Relaxed structures from a DFT study of HfP2 (Pnma)

They can include metastable forms and reference structures, such as a clean host or a free molecule. Learned potentials proposed many of the starting structures, and made any amorphous part.

A crystal (HfP2), relaxed in rev-vdW-DF2:
{"group": "Pnma", "cell": {"a": 6.48, "b": 3.506, "c": 8.665}, "sites": [["Hf", "4c", 0.2225, 0.75, 0.6636], ["P", "4c", 0.0907, 0.75, 0.3564], ["P", "4c", 0.1107, 0.75, 0.9603]]}
